Relaxed point defects in AgCON (P21/m)

Each is one defect in a periodic cell, named by the atoms that it adds and removes. Nearby atoms may have rearranged, and its site needn't be the most stable one. Unless it was free, the lattice is the bulk crystal's, which may come from another functional.

One N vacancy (Ag16C16N15O16, charge +1), loosely relaxed in r2SCAN+rVV10:
63
Lattice="-6.3737 6.1127 5.3942 6.3737 6.1127 -5.3942 -6.7187 6.1127 -5.8113" pbc="T T T"
O -1.541 10.971 -9.165
C -2.599 13.761 -8.945
C -1.195 10.871 -8.023
O -2.251 13.752 -7.803
N -4.122 10.688 -6.965
N -0.87 10.778 -6.871
Ag -6.695 12.187 -5.829
Ag -3.332 9.196 -5.71
Ag -3.461 12.233 -5.679
Ag -3.47 15.271 -5.674
Ag -6.395 6.186 -5.631
Ag -6.679 9.013 -5.565
Ag -0.174 9.203 -5.649
Ag 2.998 9.188 -5.549
Ag -0.209 12.244 -5.497
N -6.04 13.744 -4.566
N -2.779 7.653 -4.4
N 0.507 7.652 -4.389
N -2.746 13.753 -4.388
N 3.845 7.66 -4.307
C -5.956 7.623 -4.184
O -7.921 10.427 -3.76
O -4.795 4.629 -3.676
O -4.795 10.639 -3.657
C -8.876 13.744 -3.464
O -1.47 4.5 -3.399
O 1.748 4.586 -3.397
O -1.473 10.789 -3.395
C -5.64 13.746 -3.43
C -2.345 7.647 -3.276
C 0.894 7.651 -3.248
C -2.367 13.754 -3.247
O -5.681 7.637 -3.068
C -4.384 4.659 -2.552
C -7.566 10.53 -2.619
C -4.378 10.623 -2.535
O -8.419 13.735 -2.357
C -1.053 4.457 -2.283
C 2.185 4.578 -2.284
C -1.044 10.823 -2.283
O -5.217 13.747 -2.313
O -1.909 7.642 -2.165
O 1.309 7.651 -2.128
O -1.957 13.756 -2.124
N -10.501 10.725 -1.552
N -7.241 10.629 -1.469
N -4.001 4.679 -1.413
N -3.991 10.614 -1.398
N -0.663 4.414 -1.143
N -0.643 10.859 -1.146
Ag -9.663 12.213 -0.327
Ag -6.515 12.204 -0.258
Ag -3.283 6.127 -0.072
Ag -6.576 9.167 -0.094
Ag -3.277 9.166 -0.055
Ag -3.332 12.213 -0.148
Ag -0.036 9.186 0.002
N -5.866 7.641 1.186
N -2.593 7.64 1.227
O -4.611 4.585 2.01
C -5.451 7.639 2.312
C -4.183 4.6 3.124
O -5.01 7.637 3.426

One N vacancy (Ag16C16N15O16, charge -1), relaxed in r2SCAN+rVV10:
63
Lattice="-6.3737 6.1127 5.3942 6.3737 6.1127 -5.3942 -6.7187 6.1127 -5.8113" pbc="T T T"
O -1.667 10.651 -9.178
C -2.513 13.751 -8.776
C -1.203 10.658 -8.077
O -2.025 13.675 -7.685
N -4.004 10.656 -6.957
N -0.759 10.659 -6.961
Ag -3.397 8.953 -5.813
Ag -3.367 12.211 -5.682
Ag -0.172 12.209 -5.676
Ag -4.622 6.439 -5.568
Ag -0.027 9.19 -5.613
Ag -6.621 12.003 -5.623
Ag -0.364 6.246 -5.503
Ag 2.988 6.206 -5.358
Ag -6.345 8.569 -5.335
N -2.634 7.295 -4.635
N -5.956 13.748 -4.565
N -2.721 13.817 -4.452
N 0.554 7.687 -4.228
N 3.729 7.715 -4.062
O -1.646 10.539 -3.784
O -8.195 10.794 -3.687
O -4.648 4.509 -3.638
O -4.737 11.033 -3.601
C -8.791 13.823 -3.618
C -2.378 7.363 -3.459
O 1.799 4.66 -3.361
C -5.579 13.814 -3.425
C -2.364 13.761 -3.307
O -1.299 4.312 -3.152
C -5.856 8.429 -3.209
C 0.931 7.604 -3.092
C -1.25 10.432 -2.653
C -7.767 10.827 -2.571
C -4.265 4.562 -2.507
O -5.195 7.797 -2.495
C -4.379 10.933 -2.466
O -8.409 13.823 -2.489
C 2.262 4.602 -2.258
O -2.074 7.405 -2.299
O -5.172 13.87 -2.301
O -1.984 13.699 -2.175
C -0.909 4.252 -2.02
O 1.34 7.515 -1.97
N -10.59 10.688 -1.593
N -0.895 10.357 -1.512
N -7.34 10.854 -1.452
N -3.924 4.61 -1.356
N -4.05 10.819 -1.315
N -0.557 4.165 -0.869
Ag -0.44 12.274 -0.396
Ag -9.815 9.24 -0.31
Ag -3.146 9.267 -0.192
Ag -3.162 6.147 -0.14
Ag 0.088 9.139 -0.096
Ag -6.736 9.327 -0.148
Ag -3.203 3.138 -0.007
N -5.884 7.695 0.887
N -2.409 7.713 1.038
C -5.294 7.772 1.937
O -4.663 4.689 1.952
O -4.696 7.861 2.957
C -4.256 4.609 3.082

One Ag vacancy (Ag15C16N16O16, charge -1), loosely relaxed in r2SCAN+rVV10:
63
Lattice="-6.3737 6.1127 5.3942 6.3737 6.1127 -5.3942 -6.7187 6.1127 -5.8113" pbc="T T T"
O -1.696 10.692 -9.122
C -2.462 13.69 -8.912
C -1.278 10.686 -8.004
O -2.026 13.716 -7.798
N -4.127 10.612 -6.964
N -0.883 10.68 -6.868
Ag -3.437 9.007 -5.751
Ag -6.733 15.438 -5.776
Ag -3.443 12.179 -5.698
Ag -0.266 6.197 -5.555
Ag 3.122 9.107 -5.485
Ag -0.301 9.173 -5.493
N -6.039 13.837 -4.567
N -5.969 7.576 -4.522
N -2.673 7.565 -4.471
N -2.758 13.782 -4.486
N 0.555 7.667 -4.268
N 3.835 7.557 -4.224
O -8.137 10.738 -3.725
O -4.88 10.735 -3.678
O -4.82 4.453 -3.583
O -1.522 4.536 -3.475
O -1.489 10.871 -3.535
C -8.884 13.771 -3.528
O 1.739 4.584 -3.393
C -5.598 7.64 -3.38
C -5.626 13.797 -3.437
C -2.35 13.788 -3.354
C -2.337 7.544 -3.322
C 0.972 7.634 -3.143
C -4.425 10.711 -2.572
C -7.707 10.767 -2.609
C -4.378 4.502 -2.474
C -1.093 4.545 -2.361
C -1.106 10.803 -2.391
O -8.466 13.763 -2.41
C 2.177 4.543 -2.282
O -5.188 13.76 -2.326
O -1.959 7.47 -2.176
O -5.229 7.681 -2.241
O -1.919 13.798 -2.24
O 1.425 7.603 -2.035
N -10.584 10.747 -1.618
N -7.292 10.79 -1.483
N -4.005 10.684 -1.448
N -3.967 4.543 -1.346
N -0.686 4.549 -1.228
N -0.764 10.789 -1.244
Ag -9.777 9.242 -0.357
Ag -11.505 12.199 -0.385
Ag -6.549 6.124 -0.215
Ag -6.565 9.238 -0.225
Ag -3.147 9.177 -0.223
Ag -3.207 12.157 -0.151
Ag -3.264 6.112 -0.116
Ag -0.044 2.977 0.037
Ag -0.004 6.154 -0.018
N -5.849 7.685 1.02
N -2.558 7.666 1.147
O -4.581 4.546 1.904
C -5.435 7.721 2.147
C -4.222 4.577 3.047
O -4.991 7.767 3.256

One C vacancy (Ag16C15N16O16, charge -4), loosely relaxed in r2SCAN+rVV10:
63
Lattice="-6.3737 6.1127 5.3942 6.3737 6.1127 -5.3942 -6.7187 6.1127 -5.8113" pbc="T T T"
O -1.649 10.476 -9.077
O 1.462 10.305 -8.797
C -2.373 13.821 -8.428
C -1.326 10.513 -7.92
N -4.073 11.004 -7.156
N -1.038 10.575 -6.758
Ag -3.917 9.305 -5.681
Ag -3.516 12.381 -5.68
Ag -6.657 15.341 -5.673
Ag -3.932 6.443 -5.608
Ag -0.521 12.397 -5.618
Ag -0.19 9.116 -5.459
Ag 0.016 6.087 -5.396
Ag 3.468 6 -5.178
N -5.662 7.939 -5.113
N -2.333 7.895 -4.628
N -6.065 13.655 -4.513
N -3.004 13.909 -4.295
N 0.776 7.654 -4.17
O -1.922 4.797 -3.66
N 3.871 7.478 -3.689
O 1.86 4.577 -3.586
O -7.95 10.663 -3.554
O -4.577 11.107 -3.521
C -8.939 13.64 -3.549
C -2.154 7.869 -3.437
O -1.479 10.755 -3.412
C -5.76 13.658 -3.354
Ag -5.424 7.447 -3.181
C -2.508 13.757 -3.215
C 1.033 7.72 -3.001
C -1.292 4.767 -2.643
C 2.253 4.744 -2.463
C -7.527 10.744 -2.425
C -4.227 11.003 -2.379
O -8.67 13.816 -2.389
C -4.385 4.109 -2.329
O -1.901 7.85 -2.262
C -1.065 10.74 -2.289
O -5.408 13.652 -2.21
O -2.035 13.595 -2.129
O -8.308 7.945 -1.943
O 1.331 7.794 -1.842
N -0.643 4.77 -1.638
N -10.372 10.84 -1.639
N -3.866 4.022 -1.254
O -5.003 6.84 -1.305
N -7.139 10.764 -1.296
N -0.675 10.739 -1.154
N -3.892 10.89 -1.229
Ag -4.723 8.891 -0.771
Ag 0.037 3.25 -0.336
Ag -3.352 5.909 -0.159
Ag -9.641 9.496 -0.174
Ag 0.012 0.236 -0.103
Ag -0.525 6.124 0.07
Ag -2.784 2.876 0.167
N -2.43 7.391 1.091
N -6.319 8.025 1.066
O -4.589 4.522 1.973
C -5.617 7.833 2.02
O -4.914 7.675 2.989
C -4.115 4.62 3.075

One C vacancy (Ag16C15N16O16, charge -3, atomic moments summing to 0.7 μB), loosely relaxed in r2SCAN+rVV10:
63
Lattice="-6.3737 6.1127 5.3942 6.3737 6.1127 -5.3942 -6.7187 6.1127 -5.8113" pbc="T T T"
O -1.701 10.631 -9.134
O 1.496 10.491 -9.018
C -2.543 13.754 -8.651
C -1.283 10.617 -8.008
O -2.085 13.746 -7.544
N -4.075 10.751 -7.019
N -0.89 10.638 -6.876
Ag -3.155 12.124 -5.697
Ag -0.265 9.096 -5.564
Ag -4.08 6.272 -5.386
Ag -4.057 9.221 -5.398
Ag 3.242 6.112 -5.313
N -5.815 7.792 -4.898
N -6.043 13.748 -4.64
N -2.571 7.728 -4.506
N -2.766 13.773 -4.412
N 0.604 7.57 -4.34
N 3.713 7.656 -3.941
O -1.562 4.621 -3.716
O -8.225 10.891 -3.694
O -4.758 11.116 -3.623
C -8.837 13.755 -3.575
O -1.523 10.616 -3.536
C -5.683 13.762 -3.495
O 1.782 4.635 -3.446
C -2.211 7.717 -3.359
C -2.43 13.798 -3.261
C 0.931 7.598 -3.184
C -1.167 4.619 -2.587
C -7.712 10.773 -2.62
C -4.403 4.359 -2.518
C -4.295 11.054 -2.517
O -8.425 13.788 -2.453
C -1.123 10.715 -2.415
O -5.285 13.776 -2.368
C 2.219 4.637 -2.325
O -1.745 7.716 -2.25
O -2.111 13.821 -2.11
O 1.299 7.625 -2.046
O -4.682 7.327 -1.529
Ag -6.045 8.818 -1.55
N -7.221 10.62 -1.53
N -10.505 10.752 -1.518
N -3.937 4.319 -1.421
N -0.795 4.626 -1.448
N -3.856 10.948 -1.408
N -0.759 10.798 -1.273
Ag -6.33 6.167 -0.349
Ag -3.476 9.009 -0.333
Ag -3.336 6.033 -0.174
Ag -9.766 9.257 -0.243
Ag -6.533 12.112 -0.177
Ag -0.145 3.127 -0.123
Ag -0.235 6.146 -0.064
Ag -0.141 0.17 -0.035
Ag -3.146 3.045 0.039
Ag -0.107 9.233 0.004
N -2.463 7.607 1.084
N -6.095 7.239 1.512
O -4.612 4.419 2.052
C -5.363 7.525 2.405
C -4.195 4.523 3.171
O -4.638 7.827 3.332

One interstitial O atom (Ag16C16N16O17, charge -2), loosely relaxed in r2SCAN+rVV10:
65
Lattice="-6.3737 6.1127 5.3942 6.3737 6.1127 -5.3942 -6.7187 6.1127 -5.8113" pbc="T T T"
O -1.694 10.571 -9.12
O 1.591 10.433 -9.026
C -2.349 13.812 -8.699
C -1.24 10.513 -8.016
O -2.066 13.76 -7.533
N -3.972 10.557 -6.989
N -0.815 10.465 -6.893
Ag -0.102 12.151 -5.814
Ag 0.035 8.953 -5.696
Ag -3.302 12.105 -5.714
Ag -6.7 6.22 -5.598
Ag -3.818 6.172 -5.604
Ag -3.696 8.979 -5.583
Ag -6.56 9.066 -5.602
Ag -0.955 6.11 -5.476
Ag 3.202 6.298 -5.399
N -6.082 13.765 -4.718
N 1.123 7.521 -4.593
N -2.781 13.745 -4.477
N -6.092 7.632 -4.132
N 4.038 7.753 -4.038
N -3.707 7.56 -3.91
O -8.098 10.897 -3.838
O -1.444 7.241 -3.745
O -4.739 10.942 -3.659
C -8.971 13.806 -3.589
C -5.679 13.755 -3.585
O -1.363 4.177 -3.494
O -1.485 10.767 -3.498
O 1.783 4.572 -3.368
C 1.159 7.557 -3.389
C -2.36 13.732 -3.352
C -5.039 7.576 -3.339
C -2.527 7.588 -3.156
C -7.626 10.849 -2.738
C -4.298 4.398 -2.538
C -4.338 10.973 -2.529
O -5.251 13.746 -2.471
O -8.548 13.754 -2.469
C -0.961 4.279 -2.376
C -1.06 10.834 -2.384
C 2.265 4.509 -2.277
O 1.279 7.556 -2.194
O -1.927 13.715 -2.239
O -5.119 7.483 -2.061
O -2.477 7.961 -1.946
N -10.438 10.741 -1.665
N -7.156 10.802 -1.635
N -3.836 4.483 -1.435
N -3.958 11.003 -1.394
N -0.646 10.911 -1.256
N -0.584 4.361 -1.236
Ag -6.329 9.124 -0.6
Ag -3.326 6.271 -0.35
Ag -9.776 9.211 -0.357
Ag -0.076 6.102 -0.156
Ag -3.348 9.378 -0.152
Ag -0.096 9.201 -0.138
Ag -3.03 3.168 0.026
N -5.879 7.622 0.882
N -2.644 7.752 1.089
O -4.614 4.606 1.923
C -5.472 7.636 2.013
C -4.167 4.617 3.033
O -5.05 7.655 3.131

One interstitial O atom (Ag16C16N16O17, charge -1, atomic moments summing to 0.8 μB), loosely relaxed in r2SCAN+rVV10:
65
Lattice="-6.3737 6.1127 5.3942 6.3737 6.1127 -5.3942 -6.7187 6.1127 -5.8113" pbc="T T T"
Ag -0.352 12.206 -11.1
O -1.664 10.673 -9.086
C -2.338 13.799 -8.802
C -1.235 10.586 -7.974
O -2.055 13.741 -7.641
N -4.017 10.601 -6.997
N -0.841 10.505 -6.84
Ag -3.686 6.173 -5.664
Ag 0.068 8.988 -5.695
Ag -6.611 9.158 -5.678
Ag -0.122 12.145 -5.691
Ag -3.379 12.15 -5.715
Ag -3.567 9.019 -5.629
Ag 3.191 6.282 -5.464
Ag -0.793 6.154 -5.421
N -6.061 13.762 -4.667
N 1.136 7.523 -4.602
N -5.899 7.596 -4.484
N -2.76 13.739 -4.466
N 4.135 7.744 -4.166
N -3.658 7.58 -3.95
O -8.051 10.818 -3.79
O -1.419 7.254 -3.651
O -4.789 10.817 -3.65
O -4.793 4.425 -3.63
O -1.534 10.671 -3.561
O -1.453 4.231 -3.512
C -4.964 7.584 -3.486
C -8.953 13.812 -3.511
C -5.652 13.76 -3.537
O 1.737 4.569 -3.378
C 1.208 7.578 -3.398
C -2.351 13.729 -3.336
C -2.52 7.581 -3.106
C -7.614 10.8 -2.675
C -4.332 4.49 -2.526
C -4.375 10.876 -2.525
C -1.035 4.357 -2.403
C -1.105 10.718 -2.448
O -8.528 13.76 -2.391
O -5.214 13.758 -2.427
C 2.222 4.53 -2.287
O -5.308 7.537 -2.289
O 1.363 7.596 -2.21
O -1.919 13.719 -2.221
O -2.593 7.913 -1.895
N -10.445 10.714 -1.655
N -7.184 10.779 -1.555
N -3.895 4.562 -1.41
N -3.983 10.933 -1.395
N -0.643 4.465 -1.27
N -0.686 10.776 -1.321
Ag -9.788 9.184 -0.355
Ag -6.371 9.161 -0.434
Ag -3.288 6.242 -0.223
Ag -0.067 6.132 -0.131
Ag -0.114 9.137 -0.138
Ag -3.333 9.377 -0.078
Ag -3.093 3.168 -0.012
N -5.838 7.618 0.949
N -2.634 7.758 1.17
O -4.62 4.583 1.932
C -5.472 7.628 2.095
C -4.172 4.592 3.04
O -5.083 7.639 3.226

One interstitial O atom (Ag16C16N16O17, charge -3, atomic moments summing to 0.6 μB), loosely relaxed in r2SCAN+rVV10:
65
Lattice="-6.3737 6.1127 5.3942 6.3737 6.1127 -5.3942 -6.7187 6.1127 -5.8113" pbc="T T T"
O -1.757 10.639 -9.248
O 1.635 10.326 -9.055
C -2.361 13.795 -8.739
C -1.238 10.679 -8.165
O -2.107 13.746 -7.567
N -0.74 10.672 -7.076
N -4.06 10.585 -6.989
Ag -3.277 8.838 -5.696
Ag -0.521 8.886 -5.732
Ag -3.308 12.058 -5.688
Ag -3.773 6.124 -5.518
Ag -6.592 6.262 -5.513
Ag -6.285 9.062 -5.532
Ag -0.984 6.141 -5.449
Ag 3.003 6.337 -5.385
N -6.061 13.767 -4.81
N 1.039 7.759 -4.611
N -2.793 13.713 -4.464
N 4.079 7.72 -4.093
N -5.947 7.633 -4.013
O -8.105 10.861 -3.899
N -3.597 7.319 -3.711
O -4.779 10.927 -3.722
C -8.934 13.787 -3.734
C -5.722 13.772 -3.655
O -1.285 3.904 -3.415
O 1.772 4.616 -3.403
O -1.432 6.654 -3.375
C 1.12 7.762 -3.411
O -1.466 10.943 -3.441
C -2.423 13.688 -3.321
C -4.891 7.593 -3.213
C -2.424 7.344 -2.959
C -7.66 10.831 -2.784
O -8.385 13.681 -2.679
C -4.284 4.346 -2.56
C -4.417 10.994 -2.58
O -5.347 13.778 -2.524
C -0.898 4.099 -2.308
C 2.228 4.563 -2.295
C -1.063 10.981 -2.318
O 1.273 7.761 -2.215
O -2.041 13.656 -2.19
O -5.011 7.715 -1.926
O -2.289 8.039 -1.894
N -7.223 10.814 -1.67
N -10.441 10.74 -1.639
N -3.842 4.48 -1.455
N -4.076 11.06 -1.436
N -0.537 4.255 -1.168
N -0.674 11.018 -1.179
Ag -6.434 9.177 -0.55
Ag -6.45 6.119 -0.457
Ag -3.362 6.246 -0.361
Ag -9.699 9.211 -0.358
Ag -0.042 6.094 -0.252
Ag -0.216 9.16 -0.222
Ag -3.445 9.4 -0.248
Ag -3.028 3.173 0.019
N -5.936 7.649 0.919
N -2.752 7.787 1.01
O -4.619 4.667 1.949
C -5.485 7.643 2.031
C -4.169 4.644 3.059
O -5.028 7.646 3.136

One interstitial N atom (Ag16C16N17O16, charge +1), loosely relaxed in r2SCAN+rVV10:
65
Lattice="-6.3737 6.1127 5.3942 6.3737 6.1127 -5.3942 -6.7187 6.1127 -5.8113" pbc="T T T"
O -1.663 10.793 -9.124
C -2.408 13.804 -8.941
C -1.271 10.763 -7.996
O -1.981 13.739 -7.831
N -4.083 10.815 -7.048
N -0.889 10.759 -6.855
Ag -6.459 6.162 -5.779
Ag -6.709 12.268 -5.802
Ag -4.367 9.202 -5.67
Ag -3.318 12.196 -5.658
Ag -3.549 15.102 -5.725
Ag -6.791 15.296 -5.742
Ag -0.235 9.228 -5.597
Ag 3.256 6.133 -5.491
Ag 2.954 9.194 -5.519
N -2.316 8.534 -4.782
N -2.391 7.136 -4.664
N -5.689 7.793 -4.595
N -6.022 13.77 -4.49
N 0.568 7.662 -4.426
N 3.936 7.759 -4.276
N -2.75 13.736 -4.331
O -8.005 10.649 -3.761
O -4.806 4.677 -3.657
C -2.186 7.872 -3.553
O -1.504 4.576 -3.548
O 1.77 4.696 -3.473
O -4.763 10.733 -3.547
C -5.47 7.696 -3.405
O -1.521 10.876 -3.405
C -8.906 13.718 -3.404
C -5.641 13.779 -3.35
C 0.964 7.649 -3.281
C -2.331 13.775 -3.208
C -7.6 10.637 -2.635
C -4.402 4.663 -2.532
C -1.103 4.628 -2.421
C 2.2 4.706 -2.355
O -2.007 7.923 -2.365
C -4.341 10.716 -2.427
O -5.202 7.613 -2.251
C -1.079 10.833 -2.297
O -8.521 13.696 -2.271
O 1.376 7.619 -2.169
O -5.233 13.793 -2.224
O -1.892 13.805 -2.094
N -10.55 10.428 -1.757
N -7.237 10.628 -1.489
N -4.029 4.659 -1.388
N -0.72 4.661 -1.282
N -3.965 10.699 -1.285
N -0.666 10.793 -1.166
Ag -9.773 11.916 -0.499
Ag -6.324 12.1 -0.238
Ag -6.555 6.155 -0.143
Ag -3.206 6.154 -0.114
Ag -6.603 9.131 -0.133
Ag -0.486 2.96 0.021
Ag -3.245 9.173 0.001
N -5.831 7.654 1.168
N -2.546 7.626 1.26
O -4.748 4.491 1.848
C -5.413 7.646 2.292
C -4.279 4.409 2.945
O -4.968 7.63 3.406

One interstitial N atom (Ag16C16N17O16, charge +3), loosely relaxed in r2SCAN+rVV10:
65
Lattice="-6.3737 6.1127 5.3942 6.3737 6.1127 -5.3942 -6.7187 6.1127 -5.8113" pbc="T T T"
O -2.159 10.677 -9.455
C -2.571 13.647 -8.92
C -2.307 10.687 -8.256
O -2.214 13.478 -7.788
N -3.566 10.671 -7.566
N -1.19 10.776 -7.374
N -1.296 10.536 -6.183
Ag -6.724 9.17 -5.758
Ag -4.119 12.437 -5.776
Ag -6.5 15.192 -5.758
Ag -6.52 6.11 -5.729
Ag -3.365 6.148 -5.631
Ag -0.223 6.17 -5.577
Ag 0.596 9.425 -5.441
Ag -3.27 9.626 -5.425
Ag -0.343 12.141 -5.139
N -2.393 13.412 -4.643
N -5.825 13.565 -4.562
N -5.904 7.712 -4.513
N -2.735 7.763 -4.456
N 3.799 7.663 -4.253
N 0.434 7.658 -4.237
O -4.669 10.627 -3.667
O -8.023 10.693 -3.679
O -4.935 4.657 -3.562
C -8.793 13.805 -3.541
O -1.754 4.578 -3.428
O -1.322 10.661 -3.378
C -2.244 13.582 -3.445
C -5.551 13.705 -3.388
C -5.62 7.654 -3.342
C -2.363 7.68 -3.307
O 1.212 4.613 -3.175
C 0.859 7.578 -3.113
C -7.551 10.7 -2.581
C 2.152 4.576 -2.502
C -4.241 10.653 -2.544
C -4.637 4.626 -2.416
O -8.403 13.963 -2.424
C -1.357 4.529 -2.309
C -0.917 10.663 -2.251
O -2.032 13.72 -2.281
O -5.229 13.842 -2.251
O -5.297 7.586 -2.194
O -1.98 7.608 -2.178
O 1.286 7.498 -1.996
N -7.097 10.702 -1.465
N -10.342 10.629 -1.432
N -3.843 10.673 -1.411
N -0.997 4.48 -1.152
N -4.375 4.574 -1.227
N -0.541 10.669 -1.109
Ag -9.393 9.054 -0.372
Ag -2.946 3.2 -0.156
Ag -3.095 9.085 -0.214
Ag -6.288 9.178 -0.246
Ag -3.237 12.291 -0.202
Ag -3.544 6.125 0.025
Ag -0.301 6.051 0.123
N -2.411 7.562 1.116
N -5.656 7.674 1.128
O -4.497 4.645 2.145
C -5.295 7.762 2.279
C -4.042 4.579 3.249
O -4.888 7.862 3.397

One interstitial N atom (Ag16C16N17O16, charge -1), loosely relaxed in r2SCAN+rVV10:
65
Lattice="-6.3737 6.1127 5.3942 6.3737 6.1127 -5.3942 -6.7187 6.1127 -5.8113" pbc="T T T"
O -1.863 10.732 -9.36
C -2.556 13.759 -8.949
C -1.354 10.885 -8.287
O -2.301 13.813 -7.777
N -0.833 11.042 -7.22
N -4.09 10.514 -6.924
Ag -0.645 9.349 -6.034
Ag -6.614 12.147 -5.824
Ag -3.443 12.171 -5.752
Ag -6.617 15.356 -5.784
Ag -6.625 6.153 -5.71
Ag -6.712 9.085 -5.671
Ag -3.523 9.007 -5.499
Ag -3.491 6.201 -5.435
Ag 2.196 8.984 -5.153
N -0.511 7.711 -4.687
N -6.038 13.74 -4.493
N -2.77 13.723 -4.479
N -5.984 7.613 -4.299
N 3.972 7.635 -4.324
N -2.839 7.623 -3.968
N 0.718 7.784 -3.96
O -8.289 10.535 -3.91
C -1.575 7.63 -3.787
O -4.76 10.731 -3.681
C -8.88 13.75 -3.677
O -4.694 4.431 -3.57
O -1.492 4.435 -3.463
O -1.468 10.783 -3.496
O 1.769 4.421 -3.352
C -5.618 13.697 -3.371
C -2.38 13.723 -3.339
C -5.581 7.613 -3.168
C -7.747 10.504 -2.843
C 0.422 7.691 -2.688
C -4.363 10.726 -2.554
O -8.456 13.775 -2.562
O -0.983 7.576 -2.522
C -4.316 4.425 -2.434
C -1.048 10.793 -2.376
C -1.059 4.439 -2.348
O -5.187 13.649 -2.253
C 2.205 4.415 -2.241
O -1.967 13.72 -2.221
O -5.199 7.618 -2.035
N -7.19 10.468 -1.783
O 1.158 7.687 -1.675
N -10.47 10.86 -1.481
N -3.999 10.727 -1.409
N -3.949 4.395 -1.289
N -0.645 4.454 -1.22
N -0.662 10.798 -1.238
Ag -6.925 12.175 -0.638
Ag -9.829 9.191 -0.325
Ag -3.162 5.982 -0.186
Ag -6.625 6.195 -0.235
Ag -3.305 9.132 -0.231
Ag -6.606 9.196 -0.196
Ag -3.234 12.259 -0.16
N -2.562 7.608 1
N -5.919 7.675 1.115
O -4.615 4.817 2.095
C -5.462 7.654 2.225
C -4.173 4.78 3.205
O -4.986 7.634 3.321

One interstitial N atom (Ag16C16N17O16, charge +2, atomic moments summing to 0.8 μB), loosely relaxed in r2SCAN+rVV10:
65
Lattice="-6.3737 6.1127 5.3942 6.3737 6.1127 -5.3942 -6.7187 6.1127 -5.8113" pbc="T T T"
O -2.192 10.692 -9.52
C -2.54 13.665 -8.889
C -2.303 10.719 -8.312
O -2.16 13.509 -7.762
N -3.551 10.737 -7.602
N -1.159 10.77 -7.488
N -1.261 10.665 -6.267
Ag -4.069 12.393 -5.807
Ag -6.471 15.203 -5.776
Ag -6.554 6.08 -5.691
Ag -6.765 9.124 -5.717
Ag -3.407 6.165 -5.646
Ag -0.258 6.203 -5.578
Ag 0.401 9.471 -5.355
Ag -3.061 9.656 -5.322
Ag -0.364 12.304 -5.231
N -2.438 13.478 -4.622
N -5.81 13.558 -4.584
N -5.958 7.673 -4.437
N -2.748 7.709 -4.386
N 0.5 7.628 -4.223
N 3.812 7.666 -4.216
O -4.655 10.633 -3.679
O -8.059 10.722 -3.689
O -4.842 4.526 -3.6
C -8.794 13.805 -3.56
O -1.733 4.523 -3.414
O -1.338 10.688 -3.407
C -2.262 13.601 -3.425
C -5.543 13.676 -3.407
C -5.635 7.618 -3.279
C -2.337 7.613 -3.257
O 1.2 4.591 -3.166
C 0.93 7.54 -3.106
C -7.578 10.722 -2.594
C 2.155 4.599 -2.513
C -4.244 10.664 -2.548
O -8.382 13.984 -2.452
C -4.599 4.539 -2.437
C -1.346 4.488 -2.289
C -0.929 10.674 -2.277
O -2.027 13.7 -2.261
O -5.224 13.793 -2.266
O -1.917 7.54 -2.138
O -5.282 7.557 -2.136
O 1.377 7.455 -1.995
N -10.37 10.657 -1.484
N -7.115 10.724 -1.484
N -3.857 10.688 -1.413
N -4.393 4.54 -1.239
N -0.992 4.453 -1.132
N -0.546 10.662 -1.141
Ag -9.451 9.119 -0.342
Ag -3.123 9.072 -0.223
Ag -6.323 9.245 -0.206
Ag -3.248 12.308 -0.188
Ag -3.084 3.163 -0.114
Ag -3.527 6.109 -0.033
Ag -0.268 6.038 0.105
N -2.438 7.541 1.111
N -5.662 7.745 1.16
O -4.545 4.625 2.099
C -5.286 7.796 2.304
C -4.081 4.583 3.204
O -4.864 7.868 3.42

One interstitial Ag atom (Ag17C16N16O16, charge +1), loosely relaxed in r2SCAN+rVV10:
65
Lattice="-6.3737 6.1127 5.3942 6.3737 6.1127 -5.3942 -6.7187 6.1127 -5.8113" pbc="T T T"
O -1.675 10.727 -9.08
C -2.461 13.757 -8.868
C -1.233 10.68 -7.97
O -2.061 13.736 -7.74
N -4.07 10.694 -6.899
N -0.819 10.634 -6.841
Ag -1.382 6.674 -5.915
Ag -6.685 9.15 -5.81
Ag -6.734 12.223 -5.792
Ag -3.39 12.286 -5.703
Ag -3.511 15.311 -5.718
Ag 0.033 9.14 -5.608
Ag -3.383 9.182 -5.605
Ag -0.189 12.198 -5.573
Ag -4.006 6.143 -5.488
Ag 6.304 6.109 -5.341
N -5.968 7.618 -4.5
N -6.038 13.759 -4.52
N -2.771 13.831 -4.411
N 0.592 7.536 -4.324
N -2.779 7.589 -4.326
N 3.884 7.667 -4.199
O -8.052 10.67 -3.727
O -4.84 10.683 -3.686
O -4.834 4.548 -3.611
O -1.503 10.615 -3.553
C -8.949 13.88 -3.587
O -1.472 4.673 -3.529
C -5.662 13.72 -3.379
O 1.751 4.35 -3.295
C -5.626 7.695 -3.346
C -2.354 13.825 -3.286
C -2.336 7.632 -3.205
C 0.963 7.622 -3.178
C -7.669 10.717 -2.598
C -4.384 10.743 -2.586
C -4.384 4.553 -2.5
O -8.486 13.972 -2.488
C -1.07 4.624 -2.402
C -1.108 10.667 -2.427
O -5.26 13.676 -2.252
C 2.214 4.477 -2.199
O -5.238 7.774 -2.22
O -1.906 13.821 -2.175
O -1.889 7.669 -2.101
O 1.35 7.678 -2.049
N -10.596 10.725 -1.589
N -3.936 10.804 -1.468
N -3.965 4.558 -1.376
N -7.3 10.789 -1.449
N -0.693 4.575 -1.262
N -0.756 10.713 -1.276
Ag -2.849 12.309 -0.313
Ag -6.776 9.14 -0.186
Ag -3.31 9.227 -0.18
Ag -3.367 6.123 -0.094
Ag -3.218 3.101 -0.046
Ag -0.006 9.175 0.003
Ag -5.436 11.612 0.16
N -5.924 7.663 1.066
N -2.667 7.696 1.11
O -4.652 4.612 1.952
C -5.504 7.649 2.194
C -4.255 4.611 3.082
O -5.057 7.633 3.303
